Relaxed structures: P-31m Li2ZrF6(10-10) on P63mc AlN(10-10)

2 cells of Li2ZrF6(10-10) on 3 of AlN(10-10), with [1-210] along [0001]; the film is strained by +1.4% and +0.9% in the plane and −0.6% along its normal. The learned potential PET-MAD placed the film on the substrate, for up to three pairs of terminations. DFT then relaxed up to 6 Å on each side of the interface, with the rest of the substrate held and the rest of the film rigid, and the same atoms of each slab alone.

The interface (42 Al, 60 F, 20 Li, 42 N and 10 Zr atoms), relaxed in r2SCAN+rVV10:
174
Lattice="0 4.9718 0 -9.3047 0 0 0 0 51.84" pbc="T T F"
N -6.205 3.088 6.63
N -3.103 3.088 6.63
N -0.002 3.088 6.63
Al -6.206 4.838 6.826
Al -3.104 4.838 6.826
Al -0.003 4.838 6.826
Al -7.755 2.504 7.396
Al -4.653 2.504 7.396
Al -1.552 2.504 7.396
N -7.756 0.605 7.459
N -4.655 0.605 7.459
N -1.553 0.605 7.459
N -7.755 3.065 9.269
N -4.654 3.065 9.269
N -1.552 3.065 9.269
Al -7.755 4.949 9.305
Al -4.654 4.949 9.305
Al -1.552 4.949 9.305
N -6.205 0.586 10.155
N -3.103 0.586 10.155
N -0.002 0.586 10.155
Al -6.204 2.49 10.151
Al -3.103 2.49 10.151
Al -0.001 2.49 10.151
N -6.203 3.066 11.95
N -3.102 3.066 11.95
N 0 3.066 11.95
Al -6.203 4.963 11.95
Al -3.102 4.963 11.95
Al 0 4.963 11.95
N -7.754 0.58 12.845
N -4.652 0.58 12.845
N -1.551 0.58 12.845
Al -7.754 2.478 12.845
Al -4.652 2.478 12.845
Al -1.551 2.478 12.845
N -7.754 3.066 14.636
N -4.652 3.066 14.636
N -1.551 3.066 14.636
Al -7.754 4.963 14.636
Al -4.652 4.963 14.636
Al -1.551 4.963 14.636
N -6.203 0.58 15.531
N -3.102 0.58 15.531
N 0 0.58 15.531
Al -6.203 2.478 15.531
Al -3.102 2.478 15.531
Al 0 2.478 15.531
N -6.203 3.066 17.322
N -3.102 3.066 17.322
N 0 3.066 17.322
Al -6.203 4.963 17.322
Al -3.102 4.963 17.322
Al 0 4.963 17.322
N -7.754 0.58 18.217
N -4.652 0.58 18.217
N -1.551 0.58 18.217
Al -7.754 2.478 18.217
Al -4.652 2.478 18.217
Al -1.551 2.478 18.217
N -7.758 3.072 20.003
N -4.638 3.064 20.015
N -1.553 3.065 20.023
Al -7.765 4.97 20.004
Al -4.639 4.965 20.008
Al -1.548 4.971 20.032
N -9.296 0.584 20.924
N -6.205 0.584 20.854
N -3.103 0.568 20.926
Al -9.3 2.476 20.892
Al -6.203 2.47 20.861
Al -3.096 2.461 20.915
Al -6.207 0.005 22.643
N -9.291 3.092 22.702
N -6.2 3.082 22.658
Al -9.273 0.028 22.78
N -3.097 3.049 22.772
Al -3.122 4.96 22.773
Al -7.737 2.433 23.447
Al -4.686 2.361 23.45
Al -1.506 2.385 23.473
N -7.691 0.63 23.595
N -4.702 0.553 23.56
N -1.553 0.579 23.567
Li -6.152 0.463 25.085
F -7.77 3.221 25.18
F -5.144 2.591 25.288
F -1.007 2.546 25.383
Li -1.899 0.473 25.462
F -3.035 4.051 25.753
Zr -8.942 3.068 26.846
F -3.115 1.519 26.937
F -5.54 4.755 26.852
F -0.718 4.795 26.882
F -7.838 1.42 27.005
Zr -4.23 3.197 27.027
Li -6.641 0.629 28.248
F -0.864 2.3 28.241
F -7.742 3.918 28.213
Li -1.927 0.644 28.29
F -5.531 2.282 28.293
F -3.059 4.01 28.438
F -7.734 1.452 29.742
F -3.078 1.478 29.744
Li -6.622 3.103 29.71
F -5.471 4.774 29.716
F -0.805 4.78 29.722
Li -1.925 3.123 29.752
Zr -8.928 0.627 31.137
Zr -4.275 0.627 31.137
F -5.463 2.27 31.137
F -0.811 2.27 31.137
F -7.739 3.956 31.135
F -3.086 3.956 31.135
F -7.738 1.459 32.548
F -3.085 1.459 32.548
Li -6.603 3.114 32.545
Li -1.95 3.114 32.545
F -5.469 4.771 32.547
F -0.816 4.771 32.547
F -7.743 3.946 33.945
F -3.091 3.946 33.945
Li -6.603 0.628 33.955
Li -1.95 0.628 33.955
F -5.468 2.285 33.951
F -0.816 2.285 33.951
F -7.739 1.47 35.36
F -3.086 1.47 35.36
Zr -8.928 3.113 35.361
Zr -4.275 3.113 35.361
F -5.463 4.756 35.362
F -0.811 4.756 35.362
Li -6.603 0.628 36.769
Li -1.95 0.628 36.769
F -5.469 2.285 36.771
F -0.816 2.285 36.771
F -7.738 3.945 36.772
F -3.085 3.945 36.772
F -7.743 1.46 38.17
F -3.091 1.46 38.17
Li -6.603 3.114 38.179
Li -1.95 3.114 38.179
F -5.468 4.771 38.176
F -0.816 4.771 38.176
Zr -8.928 0.627 39.586
Zr -4.275 0.627 39.586
F -5.463 2.27 39.586
F -0.811 2.27 39.586
F -7.739 3.956 39.584
F -3.086 3.956 39.584
F -7.726 1.448 40.995
F -3.074 1.448 40.995
Li -6.602 3.116 41.008
Li -1.949 3.116 41.008
F -5.478 4.78 40.995
F -0.826 4.78 40.995
Li -6.602 0.63 42.375
Li -1.95 0.63 42.375
F -5.461 2.295 42.431
F -0.809 2.295 42.431
F -7.744 3.936 42.428
F -3.092 3.936 42.428
F -7.685 1.514 43.84
F -3.032 1.514 43.84
F -5.519 4.717 43.842
F -0.867 4.717 43.842
Zr -8.927 3.116 43.864
Zr -4.275 3.116 43.864
Li -6.601 0.629 45.073
Li -1.948 0.629 45.073
F -5.364 2.135 45.239
F -0.712 2.135 45.239
F -7.843 4.101 45.241
F -3.191 4.101 45.241

The strained slab of P-31m Li2ZrF6(10-10) alone (60 F, 20 Li and 10 Zr atoms), relaxed in r2SCAN+rVV10:
90
Lattice="0 4.9718 0 -9.3047 0 0 0 0 33.6" pbc="T T F"
F -5.331 2.106 6.926
F -0.679 2.106 6.925
F -7.816 4.06 6.925
F -3.164 4.061 6.926
Li -6.572 0.597 7.084
Li -1.922 0.596 7.084
F -7.654 1.481 8.324
F -3.001 1.482 8.325
Zr -8.9 3.083 8.301
Zr -4.247 3.083 8.302
F -5.494 4.684 8.325
F -0.841 4.684 8.324
F -5.431 2.261 9.738
F -0.778 2.261 9.738
F -7.717 3.905 9.738
F -3.063 3.905 9.737
Li -6.575 0.596 9.785
Li -1.921 0.599 9.785
Li -6.573 3.082 11.149
Li -1.92 3.083 11.149
F -7.7 1.417 11.168
F -3.047 1.418 11.168
F -5.447 4.748 11.168
F -0.794 4.748 11.168
Zr -8.899 0.596 12.576
Zr -4.247 0.596 12.576
F -5.434 2.239 12.576
F -0.782 2.239 12.576
F -7.71 3.925 12.574
F -3.058 3.925 12.574
F -7.709 1.428 13.986
F -3.057 1.428 13.986
Li -6.574 3.083 13.983
Li -1.922 3.083 13.983
F -5.44 4.74 13.985
F -0.788 4.74 13.985
Li -6.574 0.597 15.394
Li -1.922 0.597 15.394
F -5.439 2.254 15.39
F -0.787 2.254 15.39
F -7.715 3.915 15.384
F -3.062 3.915 15.384
F -7.71 1.439 16.798
F -3.058 1.439 16.798
Zr -8.899 3.082 16.8
Zr -4.247 3.082 16.8
F -5.434 4.725 16.8
F -0.782 4.725 16.8
Li -6.574 0.597 18.208
Li -1.922 0.597 18.208
F -5.44 2.254 18.21
F -0.788 2.254 18.21
F -7.709 3.914 18.21
F -3.057 3.914 18.21
F -7.715 1.429 19.608
F -3.062 1.429 19.608
Li -6.574 3.083 19.618
Li -1.922 3.083 19.618
F -5.439 4.74 19.614
F -0.787 4.74 19.614
Zr -8.899 0.596 21.024
Zr -4.247 0.596 21.024
F -5.434 2.239 21.025
F -0.782 2.239 21.025
F -7.71 3.925 21.023
F -3.058 3.925 21.023
F -7.697 1.417 22.433
F -3.045 1.417 22.433
Li -6.573 3.084 22.446
Li -1.92 3.084 22.446
F -5.449 4.749 22.433
F -0.797 4.749 22.433
Li -6.573 0.599 23.813
Li -1.921 0.599 23.813
F -5.432 2.264 23.869
F -0.78 2.264 23.869
F -7.715 3.905 23.866
F -3.063 3.905 23.866
F -7.656 1.483 25.279
F -3.003 1.483 25.279
Zr -8.898 3.085 25.303
Zr -4.246 3.085 25.303
F -5.491 4.686 25.28
F -0.838 4.686 25.28
Li -6.572 0.598 26.511
Li -1.92 0.598 26.511
F -5.335 2.103 26.677
F -0.683 2.103 26.677
F -7.814 4.069 26.68
F -3.162 4.069 26.68
